Relaxed surfaces of CaInO2 (R-3m)

Miller indices refer to the conventional cell with roughly a = 3.4 Å, c = 15.5 Å. A slab's termination, or an adsorbate's site, needn't be the most stable one. Unless it was free, the lattice is the bulk crystal's, which may come from another functional.

A (0001) slab (3 Ca, 3 In and 6 O atoms), relaxed in r2SCAN with the first 4 atoms held:
12
Lattice="3.4185 0 0 -1.7092 2.9605 0 0 0 30.4586" pbc="T T F"
In 0 1.974 13.147
O 1.709 0.987 14.619
Ca 0 0 15.966
O 0 1.974 17.312
In 0 0 7.377
O 0 1.974 9.242
Ca 1.709 0.987 10.302
O 0 0 11.971
In 1.709 0.987 18.772
O 0 0 19.545
Ca 0 1.974 21.863
O 1.709 0.987 22.296
